Relaxed structures from a DFT study of interstitial C at the coherent twin boundary on (10-11) in Ru (P63/mmc)

They can include metastable forms and reference structures, such as a clean host or a free molecule. Learned potentials proposed many of the starting structures, and made any amorphous part.

A guest at one site (CRu252), relaxed in r2SCAN:
253
Lattice="0 -9.7272 0 9.465 4.8636 0 0 0 37.0777" pbc="T T T"
Ru 0 -4.635 0.794
Ru 2.705 -4.635 0.794
Ru 5.409 -4.636 0.789
Ru 8.112 -4.636 0.79
Ru 1.353 0.225 0.792
Ru 4.058 0.227 0.79
Ru 6.762 0.228 0.789
Ru 0.001 -7.256 1.134
Ru 2.704 -7.256 1.134
Ru 1.353 -2.392 1.131
Ru 4.059 -2.391 1.129
Ru 6.762 -2.391 1.13
Ru 5.409 2.472 1.13
Ru 8.111 2.472 1.129
Ru 1.353 -5.763 2.838
Ru 4.06 -5.763 2.834
Ru 6.758 -5.758 2.836
Ru -0.001 -0.894 2.836
Ru 2.706 -0.894 2.836
Ru 5.412 -0.895 2.836
Ru 8.11 -0.9 2.834
Ru 1.353 -8.378 3.188
Ru 0.004 -3.52 3.188
Ru 2.702 -3.52 3.188
Ru 5.413 -3.519 3.181
Ru 8.112 -3.519 3.185
Ru 4.059 1.345 3.185
Ru 6.758 1.345 3.181
Ru 2.713 -6.899 4.906
Ru 5.41 -6.899 4.909
Ru 1.353 -2.004 4.884
Ru 4.068 -2.025 4.892
Ru 6.761 -2.035 4.909
Ru 9.458 -2.035 4.906
Ru 8.102 2.838 4.892
Ru 4.08 -4.654 5.208
Ru 6.757 -4.65 5.23
Ru 1.353 -4.649 5.194
Ru 9.461 -4.64 5.23
Ru 2.709 0.223 5.23
Ru 5.413 0.213 5.23
Ru 8.091 0.209 5.208
Ru 1.353 -8.029 6.934
Ru 5.405 -3.153 6.929
Ru 8.106 -3.183 6.935
Ru 2.785 -3.086 6.88
Ru 4.065 1.68 6.935
Ru 6.765 1.71 6.929
Ru 9.385 1.777 6.88
Ru 2.76 -5.773 7.33
Ru 5.4 -5.737 7.334
Ru 1.353 -0.853 7.339
Ru 4.064 -0.858 7.337
Ru 6.77 -0.873 7.334
Ru 9.411 -0.909 7.33
Ru 8.106 4.006 7.337
C 1.353 -4.343 7.467
Ru 1.353 -6.963 9.241
Ru 4.058 -6.933 9.221
Ru 6.762 -4.309 9.228
Ru 9.459 -4.323 9.222
Ru 0.001 -2.07 9.225
Ru 2.705 -2.07 9.225
Ru 5.415 -2.071 9.22
Ru 8.113 -2.069 9.221
Ru 2.711 0.541 9.222
Ru 5.408 0.555 9.228
Ru 6.756 2.793 9.22
Ru 4.09 -4.311 9.28
Ru 8.08 0.552 9.28
Ru 1.353 -4.344 9.455
Ru 2.722 -5.765 11.139
Ru 5.413 -5.761 11.123
Ru 1.353 -0.899 11.113
Ru 4.055 -0.895 11.107
Ru 6.757 -0.897 11.123
Ru 9.449 -0.902 11.139
Ru 8.115 3.968 11.107
Ru 1.353 -8.052 11.521
Ru 2.712 -3.175 11.509
Ru 5.408 -3.174 11.502
Ru 8.11 -3.193 11.507
Ru 4.061 1.671 11.507
Ru 6.762 1.689 11.502
Ru 9.458 1.688 11.509
Ru 1.353 -4.672 13.211
Ru 4.057 -4.664 13.211
Ru 6.755 -4.667 13.208
Ru 9.462 -4.666 13.209
Ru 2.708 0.197 13.209
Ru 5.415 0.197 13.208
Ru 8.113 0.199 13.211
Ru -0.001 -6.916 13.53
Ru 2.706 -6.916 13.53
Ru 5.406 -6.914 13.53
Ru 6.764 -2.051 13.53
Ru 1.353 -2.045 13.529
Ru 4.063 -2.043 13.533
Ru 8.108 2.82 13.533
Ru 1.353 -8.402 15.249
Ru 0 -3.533 15.246
Ru 2.705 -3.533 15.246
Ru 5.411 -3.534 15.248
Ru 8.114 -3.536 15.249
Ru 4.056 1.328 15.249
Ru 6.759 1.33 15.248
Ru 1.353 -5.779 15.595
Ru 4.057 -5.777 15.596
Ru 6.761 -5.777 15.592
Ru 0.001 -0.912 15.593
Ru 2.704 -0.912 15.593
Ru 5.41 -0.913 15.592
Ru 8.113 -0.914 15.596
Ru 0 -7.27 17.299
Ru 2.705 -7.27 17.299
Ru 1.353 -2.408 17.299
Ru 4.057 -2.407 17.299
Ru 6.761 -2.406 17.3
Ru 5.409 2.457 17.3
Ru 8.113 2.457 17.299
Ru 0.001 -4.651 17.639
Ru 2.705 -4.651 17.639
Ru 5.409 -4.651 17.641
Ru 8.113 -4.651 17.642
Ru 1.353 0.212 17.642
Ru 4.057 0.213 17.642
Ru 6.761 0.213 17.641
Ru 1.353 -6.14 19.351
Ru 4.057 -6.14 19.351
Ru 6.761 -6.14 19.352
Ru 0 -1.277 19.352
Ru 2.705 -1.277 19.352
Ru 5.409 -1.277 19.352
Ru 8.113 -1.276 19.351
Ru 0.001 -8.384 19.692
Ru 1.353 -3.52 19.693
Ru 4.057 -3.52 19.693
Ru 6.761 -3.521 19.693
Ru 2.705 1.343 19.692
Ru 5.409 1.342 19.693
Ru 8.114 1.343 19.693
Ru 0.001 -5.014 21.397
Ru 2.705 -5.014 21.397
Ru 5.409 -5.014 21.397
Ru 8.114 -5.015 21.398
Ru 1.353 -0.151 21.397
Ru 4.057 -0.151 21.398
Ru 6.761 -0.151 21.397
Ru 1.353 -7.256 21.744
Ru 4.057 -7.256 21.744
Ru 0 -2.393 21.744
Ru 2.705 -2.393 21.744
Ru 5.409 -2.393 21.744
Ru 8.114 -2.393 21.744
Ru 6.761 2.471 21.744
Ru 0.001 -8.741 23.463
Ru 1.353 -3.877 23.462
Ru 4.057 -3.877 23.463
Ru 6.761 -3.878 23.463
Ru 2.705 0.986 23.463
Ru 5.409 0.986 23.463
Ru 8.113 0.986 23.463
Ru 0.001 -6.124 23.783
Ru 2.705 -6.124 23.783
Ru 5.409 -6.123 23.783
Ru 1.353 -1.26 23.783
Ru 4.057 -1.26 23.783
Ru 6.761 -1.26 23.783
Ru 8.113 3.604 23.783
Ru 1.353 -7.613 25.48
Ru 4.057 -7.612 25.48
Ru 0.001 -2.749 25.48
Ru 2.705 -2.749 25.48
Ru 5.409 -2.749 25.48
Ru 8.114 -2.749 25.48
Ru 6.761 2.115 25.48
Ru 1.353 -5.034 25.87
Ru 4.057 -5.034 25.87
Ru 6.761 -5.034 25.87
Ru 0.001 -0.171 25.87
Ru 2.705 -0.171 25.87
Ru 5.409 -0.171 25.87
Ru 8.113 -0.171 25.87
Ru 1.353 -8.702 27.755
Ru 0.001 -6.462 27.755
Ru 2.705 -6.462 27.755
Ru 5.409 -6.462 27.755
Ru 0 -3.839 27.754
Ru 2.705 -3.839 27.754
Ru 5.409 -3.839 27.755
Ru 8.113 -3.838 27.754
Ru 1.353 -1.599 27.755
Ru 4.057 -1.599 27.755
Ru 6.761 -1.599 27.755
Ru 4.057 1.025 27.754
Ru 6.761 1.025 27.755
Ru 8.114 3.265 27.755
Ru 1.353 -5.031 29.639
Ru 4.057 -5.031 29.639
Ru 6.761 -5.031 29.639
Ru 0.001 -0.167 29.639
Ru 2.705 -0.167 29.639
Ru 5.409 -0.168 29.639
Ru 8.113 -0.168 29.639
Ru 1.353 -7.608 30.029
Ru 4.057 -7.608 30.029
Ru 0 -2.745 30.028
Ru 2.705 -2.745 30.028
Ru 5.409 -2.745 30.029
Ru 8.114 -2.745 30.029
Ru 6.761 2.119 30.029
Ru 0.001 -6.117 31.726
Ru 2.705 -6.117 31.726
Ru 5.409 -6.117 31.726
Ru 1.353 -1.254 31.726
Ru 4.057 -1.254 31.726
Ru 6.761 -1.254 31.726
Ru 8.113 3.61 31.726
Ru 0.001 -8.734 32.046
Ru 1.353 -3.871 32.047
Ru 4.056 -3.87 32.046
Ru 6.761 -3.871 32.046
Ru 2.705 0.993 32.046
Ru 5.409 0.993 32.046
Ru 8.114 0.993 32.046
Ru 1.353 -7.247 33.766
Ru 4.057 -7.247 33.765
Ru 0.001 -2.383 33.765
Ru 2.705 -2.383 33.765
Ru 5.409 -2.384 33.765
Ru 8.114 -2.384 33.765
Ru 6.761 2.48 33.765
Ru 0.001 -5.005 34.112
Ru 2.705 -5.005 34.112
Ru 5.409 -5.005 34.111
Ru 8.113 -5.005 34.111
Ru 1.353 -0.141 34.111
Ru 4.057 -0.142 34.111
Ru 6.761 -0.141 34.111
Ru 0.001 -8.373 35.817
Ru 1.353 -3.509 35.817
Ru 4.057 -3.509 35.816
Ru 6.761 -3.51 35.816
Ru 2.704 1.354 35.817
Ru 5.409 1.354 35.816
Ru 8.113 1.355 35.816
Ru 1.353 -6.126 36.159
Ru 4.056 -6.128 36.156
Ru 6.761 -6.128 36.157
Ru 0 -1.264 36.158
Ru 2.705 -1.264 36.158
Ru 5.41 -1.265 36.157
Ru 8.114 -1.264 36.156

A guest at one site (CRu252), relaxed in r2SCAN:
253
Lattice="0 -9.7272 0 9.465 4.8636 0 0 0 37.0777" pbc="T T T"
Ru 0.001 -4.648 0.788
Ru 2.705 -4.649 0.787
Ru 5.409 -4.648 0.788
Ru 8.114 -4.649 0.788
Ru 1.353 0.215 0.79
Ru 4.057 0.215 0.79
Ru 6.761 0.214 0.788
Ru 0 -7.268 1.13
Ru 2.705 -7.267 1.131
Ru 1.353 -2.406 1.129
Ru 4.057 -2.406 1.129
Ru 6.761 -2.404 1.129
Ru 5.41 2.459 1.13
Ru 8.114 2.459 1.129
Ru 1.352 -5.773 2.836
Ru 4.058 -5.773 2.836
Ru 6.763 -5.774 2.834
Ru 0.001 -0.911 2.835
Ru 2.705 -0.913 2.833
Ru 5.409 -0.911 2.835
Ru 8.112 -0.91 2.834
Ru 1.353 -8.395 3.182
Ru -0.001 -3.533 3.18
Ru 2.705 -3.536 3.178
Ru 5.411 -3.533 3.18
Ru 8.113 -3.53 3.178
Ru 4.057 1.332 3.182
Ru 6.762 1.334 3.178
Ru 2.705 -6.91 4.901
Ru 5.414 -6.905 4.894
Ru 1.352 -2.049 4.897
Ru 4.058 -2.049 4.897
Ru 6.762 -2.047 4.9
Ru 9.46 -2.041 4.894
Ru 8.113 2.816 4.9
Ru 0 -9.526 5.216
Ru 1.351 -4.664 5.223
Ru 4.059 -4.664 5.223
Ru 6.764 -4.661 5.219
Ru 2.705 0.198 5.217
Ru 5.41 0.202 5.216
Ru 8.111 0.203 5.219
Ru 1.344 -8.037 6.904
Ru 2.705 -3.187 6.922
Ru 5.414 -3.176 6.922
Ru 8.115 -3.176 6.926
Ru 4.066 1.69 6.904
Ru 6.76 1.688 6.926
Ru 9.461 1.688 6.922
Ru 2.705 -5.756 7.309
Ru 5.419 -5.743 7.293
Ru 1.329 -0.909 7.283
Ru 4.081 -0.909 7.283
Ru 6.767 -0.893 7.318
Ru 9.456 -0.88 7.293
Ru 8.108 3.971 7.318
Ru 2.705 0.46 9.014
Ru 1.291 -6.929 9.192
Ru 4.119 -6.929 9.192
Ru 1.347 -4.318 9.209
Ru 4.062 -4.318 9.209
Ru 6.763 -4.309 9.203
Ru 9.428 -4.343 9.173
Ru 0.004 -2.076 9.209
Ru 2.705 -2.073 9.207
Ru 5.406 -2.076 9.209
Ru 8.117 -2.073 9.213
Ru 5.447 0.521 9.173
Ru 8.112 0.554 9.203
Ru 6.758 2.791 9.213
C 2.705 -7.796 10.334
Ru 2.705 -5.702 11.104
Ru 5.436 -5.714 11.114
Ru 1.353 -0.894 11.109
Ru 4.057 -0.894 11.109
Ru 6.76 -0.883 11.103
Ru 9.439 -0.85 11.114
Ru 8.115 3.981 11.103
Ru 0.009 -3.151 11.498
Ru 5.401 -3.151 11.498
Ru 8.111 -3.162 11.505
Ru 2.705 -3.147 11.493
Ru 6.764 1.702 11.505
Ru 1.241 -8.026 11.604
Ru 4.169 1.701 11.604
Ru 1.36 -4.655 13.203
Ru 4.05 -4.655 13.203
Ru 6.763 -4.652 13.206
Ru 9.442 -4.671 13.232
Ru 2.705 0.196 13.225
Ru 5.432 0.192 13.232
Ru 8.112 0.211 13.206
Ru 5.422 -6.888 13.543
Ru 1.35 -2.034 13.521
Ru 4.06 -2.034 13.521
Ru 6.763 -2.043 13.527
Ru 9.453 -2.024 13.543
Ru 8.112 2.82 13.527
Ru 2.705 -6.891 13.563
Ru 0.001 -3.522 15.25
Ru 2.705 -3.52 15.243
Ru 5.409 -3.522 15.25
Ru 1.351 -8.39 15.258
Ru 8.11 -3.523 15.257
Ru 4.059 1.338 15.258
Ru 6.765 1.341 15.257
Ru 1.35 -5.764 15.598
Ru 4.059 -5.764 15.598
Ru 6.766 -5.763 15.602
Ru 0.001 -0.902 15.605
Ru 2.705 -0.899 15.599
Ru 5.409 -0.902 15.605
Ru 8.109 -0.9 15.602
Ru 0 -7.257 17.304
Ru 2.705 -7.258 17.302
Ru 1.353 -2.399 17.303
Ru 4.056 -2.399 17.303
Ru 6.76 -2.397 17.305
Ru 5.409 2.47 17.304
Ru 8.114 2.467 17.305
Ru -0.001 -4.64 17.645
Ru 2.705 -4.64 17.642
Ru 5.41 -4.64 17.645
Ru 8.114 -4.641 17.647
Ru 1.353 0.222 17.645
Ru 4.056 0.222 17.645
Ru 6.761 0.223 17.647
Ru 1.352 -6.131 19.354
Ru 4.058 -6.131 19.354
Ru 6.762 -6.132 19.356
Ru 0.002 -1.269 19.357
Ru 2.705 -1.269 19.356
Ru 5.408 -1.269 19.357
Ru 8.113 -1.268 19.356
Ru 0.001 -8.376 19.696
Ru 1.353 -3.513 19.696
Ru 4.057 -3.513 19.696
Ru 6.761 -3.513 19.697
Ru 2.705 1.351 19.696
Ru 5.409 1.351 19.696
Ru 8.113 1.351 19.697
Ru 0.001 -5.008 21.401
Ru 2.705 -5.008 21.401
Ru 5.409 -5.008 21.401
Ru 8.114 -5.008 21.401
Ru 1.353 -0.145 21.401
Ru 4.057 -0.145 21.401
Ru 6.761 -0.144 21.401
Ru 1.353 -7.25 21.747
Ru 4.057 -7.25 21.747
Ru 0.001 -2.387 21.747
Ru 2.705 -2.387 21.747
Ru 5.409 -2.387 21.747
Ru 8.114 -2.387 21.747
Ru 6.761 2.477 21.747
Ru 0.001 -8.737 23.465
Ru 1.353 -3.873 23.465
Ru 4.057 -3.873 23.465
Ru 6.761 -3.873 23.465
Ru 2.705 0.99 23.465
Ru 5.409 0.99 23.465
Ru 8.114 0.99 23.465
Ru 0.001 -6.12 23.786
Ru 2.705 -6.12 23.785
Ru 5.409 -6.12 23.786
Ru 1.353 -1.256 23.786
Ru 4.057 -1.256 23.786
Ru 6.761 -1.256 23.786
Ru 8.114 3.607 23.786
Ru 1.353 -7.611 25.482
Ru 4.057 -7.611 25.482
Ru 0.001 -2.747 25.482
Ru 2.705 -2.747 25.482
Ru 5.409 -2.747 25.482
Ru 8.113 -2.747 25.482
Ru 6.761 2.117 25.482
Ru 1.353 -5.033 25.872
Ru 4.057 -5.033 25.872
Ru 6.761 -5.033 25.872
Ru 0.001 -0.17 25.872
Ru 2.705 -0.17 25.872
Ru 5.409 -0.17 25.872
Ru 8.113 -0.169 25.872
Ru 1.353 -8.704 27.756
Ru 0.001 -6.464 27.755
Ru 2.705 -6.464 27.755
Ru 5.409 -6.464 27.755
Ru 0.001 -3.84 27.756
Ru 2.705 -3.84 27.756
Ru 5.409 -3.84 27.756
Ru 8.114 -3.84 27.756
Ru 1.353 -1.6 27.755
Ru 4.057 -1.6 27.755
Ru 6.761 -1.6 27.756
Ru 4.057 1.023 27.756
Ru 6.761 1.024 27.756
Ru 8.114 3.263 27.756
Ru 1.353 -5.035 29.639
Ru 4.057 -5.035 29.639
Ru 6.761 -5.035 29.639
Ru 0.001 -0.171 29.639
Ru 2.705 -0.172 29.639
Ru 5.409 -0.171 29.639
Ru 8.113 -0.171 29.639
Ru 1.353 -7.613 30.029
Ru 4.057 -7.613 30.029
Ru 0.001 -2.749 30.029
Ru 2.705 -2.749 30.029
Ru 5.409 -2.749 30.029
Ru 8.114 -2.749 30.029
Ru 6.761 2.114 30.029
Ru 0.001 -6.123 31.726
Ru 2.705 -6.123 31.726
Ru 5.409 -6.123 31.726
Ru 1.353 -1.26 31.726
Ru 4.057 -1.26 31.726
Ru 6.761 -1.26 31.726
Ru 8.113 3.604 31.726
Ru 0.001 -8.741 32.046
Ru 1.353 -3.877 32.046
Ru 4.057 -3.877 32.046
Ru 6.761 -3.877 32.046
Ru 2.705 0.986 32.046
Ru 5.409 0.986 32.046
Ru 8.114 0.986 32.046
Ru 1.353 -7.256 33.764
Ru 4.057 -7.256 33.764
Ru 0.001 -2.392 33.764
Ru 2.705 -2.392 33.764
Ru 5.409 -2.392 33.764
Ru 8.113 -2.392 33.764
Ru 6.761 2.471 33.764
Ru 0.001 -5.014 34.111
Ru 2.705 -5.014 34.111
Ru 5.409 -5.014 34.111
Ru 8.114 -5.014 34.111
Ru 6.761 -0.15 34.111
Ru 1.353 -0.15 34.111
Ru 4.057 -0.15 34.111
Ru 0.001 -8.383 35.815
Ru 1.353 -3.519 35.815
Ru 4.057 -3.519 35.815
Ru 6.761 -3.52 35.815
Ru 2.705 1.344 35.815
Ru 5.409 1.344 35.815
Ru 8.114 1.344 35.815
Ru 1.353 -6.139 36.156
Ru 4.057 -6.139 36.156
Ru 6.761 -6.139 36.156
Ru 0.001 -1.275 36.156
Ru 2.705 -1.275 36.156
Ru 5.409 -1.275 36.156
Ru 8.114 -1.275 36.156

A guest at one site (CRu252), relaxed in r2SCAN:
253
Lattice="0 -9.7272 0 9.465 4.8636 0 0 0 37.0777" pbc="T T T"
Ru 0 -4.645 0.791
Ru 2.705 -4.646 0.793
Ru 5.41 -4.645 0.791
Ru 8.114 -4.647 0.791
Ru 1.354 0.216 0.792
Ru 4.056 0.216 0.792
Ru 6.761 0.217 0.791
Ru 0 -7.265 1.132
Ru 2.705 -7.265 1.133
Ru 1.353 -2.402 1.134
Ru 4.057 -2.402 1.134
Ru 6.761 -2.402 1.133
Ru 5.41 2.462 1.132
Ru 8.114 2.462 1.133
Ru 1.352 -5.77 2.838
Ru 4.058 -5.77 2.838
Ru 6.763 -5.77 2.84
Ru 0 -0.908 2.837
Ru 2.705 -0.91 2.841
Ru 5.41 -0.908 2.837
Ru 8.112 -0.906 2.84
Ru 1.35 -8.394 3.182
Ru 2.705 -3.531 3.185
Ru 5.413 -3.527 3.181
Ru 8.115 -3.528 3.184
Ru 4.06 1.334 3.182
Ru 6.76 1.335 3.184
Ru 9.462 1.337 3.181
Ru 2.705 -6.923 4.882
Ru 5.413 -6.91 4.901
Ru 1.348 -2.041 4.911
Ru 4.062 -2.041 4.911
Ru 6.766 -2.038 4.903
Ru 9.462 -2.047 4.901
Ru 8.109 2.825 4.903
Ru 1.357 -4.662 5.227
Ru 4.053 -4.662 5.227
Ru 6.754 -4.655 5.225
Ru 9.459 -4.662 5.221
Ru 2.705 0.203 5.223
Ru 5.417 0.201 5.221
Ru 8.121 0.209 5.225
Ru 1.342 -8.05 6.912
Ru 0.004 -3.174 6.948
Ru 5.406 -3.174 6.948
Ru 8.112 -3.17 6.929
Ru 2.705 -3.133 6.907
Ru 4.068 1.677 6.912
Ru 6.763 1.694 6.929
Ru 2.705 -5.761 7.221
Ru 5.442 -5.754 7.299
Ru 1.35 -0.883 7.325
Ru 4.06 -0.883 7.325
Ru 6.761 -0.885 7.316
Ru 9.433 -0.891 7.299
Ru 8.114 3.979 7.316
Ru 1.303 -6.977 9.217
Ru 4.107 -6.977 9.217
C 2.705 -5.517 9.217
Ru 6.773 -4.304 9.217
Ru 9.463 -4.328 9.217
Ru 1.22 -4.242 9.217
Ru 4.19 -4.242 9.217
Ru 2.705 -2.062 9.217
Ru 8.121 -2.067 9.217
Ru 5.437 -2.024 9.217
Ru 2.705 0.534 9.217
Ru 5.412 0.535 9.217
Ru 8.102 0.559 9.217
Ru 6.754 2.797 9.217
Ru 9.438 2.839 9.217
Ru 5.442 -5.754 11.134
Ru 1.35 -0.883 11.109
Ru 4.06 -0.883 11.109
Ru 6.761 -0.885 11.117
Ru 9.433 -0.891 11.134
Ru 8.114 3.979 11.117
Ru 2.705 -5.761 11.212
Ru 1.342 -8.05 11.521
Ru 0.004 -3.174 11.486
Ru 5.406 -3.174 11.486
Ru 8.112 -3.17 11.505
Ru 2.705 -3.133 11.526
Ru 4.068 1.677 11.521
Ru 6.763 1.694 11.505
Ru 1.357 -4.662 13.206
Ru 4.053 -4.662 13.206
Ru 6.754 -4.655 13.208
Ru 9.459 -4.662 13.212
Ru 2.705 0.203 13.211
Ru 5.417 0.201 13.212
Ru 8.121 0.209 13.208
Ru 5.413 -6.91 13.532
Ru 1.348 -2.041 13.523
Ru 4.062 -2.041 13.523
Ru 6.766 -2.038 13.53
Ru 9.462 -2.047 13.532
Ru 8.109 2.825 13.53
Ru 2.705 -6.923 13.551
Ru 2.705 -3.531 15.248
Ru 8.115 -3.528 15.249
Ru 6.76 1.335 15.249
Ru 1.35 -8.394 15.251
Ru 5.413 -3.527 15.252
Ru 4.06 1.334 15.251
Ru 9.462 1.337 15.252
Ru 1.352 -5.77 15.596
Ru 4.058 -5.77 15.596
Ru 6.763 -5.77 15.593
Ru 0 -0.908 15.596
Ru 2.705 -0.91 15.593
Ru 5.41 -0.908 15.596
Ru 8.112 -0.906 15.593
Ru 0 -7.265 17.301
Ru 2.705 -7.265 17.3
Ru 1.353 -2.402 17.3
Ru 4.057 -2.402 17.3
Ru 6.761 -2.402 17.3
Ru 5.41 2.462 17.301
Ru 8.114 2.462 17.3
Ru 0 -4.645 17.642
Ru 2.705 -4.646 17.641
Ru 5.41 -4.645 17.642
Ru 8.114 -4.647 17.642
Ru 1.354 0.216 17.642
Ru 4.056 0.216 17.642
Ru 6.761 0.217 17.642
Ru 1.353 -6.136 19.352
Ru 4.057 -6.136 19.352
Ru 6.761 -6.136 19.353
Ru 0.001 -1.274 19.354
Ru 2.705 -1.274 19.354
Ru 5.409 -1.274 19.354
Ru 8.114 -1.273 19.353
Ru 0.001 -8.381 19.693
Ru 1.353 -3.517 19.693
Ru 4.057 -3.517 19.693
Ru 6.762 -3.518 19.693
Ru 2.705 1.345 19.693
Ru 5.41 1.346 19.693
Ru 8.113 1.346 19.693
Ru 0.001 -5.013 21.399
Ru 2.705 -5.012 21.399
Ru 5.409 -5.013 21.399
Ru 8.113 -5.013 21.398
Ru 1.353 -0.149 21.398
Ru 4.057 -0.149 21.398
Ru 6.762 -0.149 21.398
Ru 1.353 -7.255 21.745
Ru 4.057 -7.255 21.745
Ru 0.001 -2.391 21.745
Ru 2.705 -2.391 21.745
Ru 5.409 -2.391 21.745
Ru 8.114 -2.391 21.745
Ru 6.761 2.472 21.745
Ru 0.001 -8.741 23.464
Ru 1.353 -3.877 23.463
Ru 4.057 -3.877 23.463
Ru 6.762 -3.877 23.464
Ru 2.705 0.987 23.464
Ru 5.409 0.987 23.464
Ru 8.113 0.986 23.464
Ru 0.001 -6.123 23.784
Ru 2.705 -6.123 23.784
Ru 5.409 -6.123 23.784
Ru 1.353 -1.26 23.784
Ru 4.057 -1.26 23.784
Ru 6.761 -1.26 23.784
Ru 8.114 3.604 23.784
Ru 1.353 -7.614 25.481
Ru 4.057 -7.614 25.481
Ru 0.001 -2.75 25.481
Ru 2.705 -2.75 25.481
Ru 5.409 -2.75 25.481
Ru 8.113 -2.75 25.481
Ru 6.762 2.114 25.481
Ru 1.353 -5.036 25.871
Ru 4.057 -5.036 25.871
Ru 6.761 -5.036 25.871
Ru 0.001 -0.172 25.871
Ru 2.705 -0.172 25.871
Ru 5.409 -0.172 25.871
Ru 8.114 -0.172 25.871
Ru 1.353 -8.705 27.756
Ru 0.001 -6.465 27.756
Ru 2.705 -6.465 27.756
Ru 5.409 -6.465 27.756
Ru 0.001 -3.841 27.756
Ru 2.705 -3.842 27.756
Ru 5.409 -3.841 27.756
Ru 8.114 -3.841 27.756
Ru 1.353 -1.602 27.756
Ru 4.057 -1.602 27.756
Ru 6.761 -1.602 27.756
Ru 4.057 1.022 27.756
Ru 6.761 1.022 27.756
Ru 8.114 3.262 27.756
Ru 1.353 -5.036 29.64
Ru 4.057 -5.036 29.64
Ru 6.761 -5.036 29.64
Ru 0.001 -0.172 29.64
Ru 2.705 -0.172 29.64
Ru 5.409 -0.172 29.64
Ru 8.114 -0.172 29.64
Ru 1.353 -7.614 30.03
Ru 4.057 -7.614 30.03
Ru 0.001 -2.75 30.03
Ru 2.705 -2.75 30.03
Ru 5.409 -2.75 30.03
Ru 8.113 -2.75 30.03
Ru 6.762 2.114 30.03
Ru 0.001 -6.123 31.727
Ru 2.705 -6.123 31.727
Ru 5.409 -6.123 31.727
Ru 1.353 -1.26 31.727
Ru 4.057 -1.26 31.727
Ru 6.761 -1.26 31.727
Ru 8.114 3.604 31.727
Ru 0.001 -8.741 32.047
Ru 1.353 -3.877 32.048
Ru 4.057 -3.877 32.048
Ru 6.762 -3.877 32.047
Ru 2.705 0.987 32.047
Ru 5.409 0.987 32.047
Ru 8.113 0.986 32.047
Ru 1.353 -7.255 33.766
Ru 4.057 -7.255 33.766
Ru 0.001 -2.391 33.766
Ru 2.705 -2.391 33.766
Ru 5.409 -2.391 33.766
Ru 8.114 -2.391 33.766
Ru 6.761 2.472 33.766
Ru 0.001 -5.013 34.112
Ru 2.705 -5.012 34.112
Ru 5.409 -5.013 34.112
Ru 8.113 -5.013 34.113
Ru 1.353 -0.149 34.113
Ru 4.057 -0.149 34.113
Ru 6.762 -0.149 34.113
Ru 0.001 -8.381 35.818
Ru 1.353 -3.517 35.818
Ru 4.057 -3.517 35.818
Ru 6.762 -3.518 35.818
Ru 2.705 1.345 35.818
Ru 5.41 1.346 35.818
Ru 8.113 1.346 35.818
Ru 1.353 -6.136 36.159
Ru 4.057 -6.136 36.159
Ru 6.761 -6.136 36.158
Ru 0.001 -1.274 36.157
Ru 2.705 -1.274 36.157
Ru 5.409 -1.274 36.157
Ru 8.114 -1.273 36.158
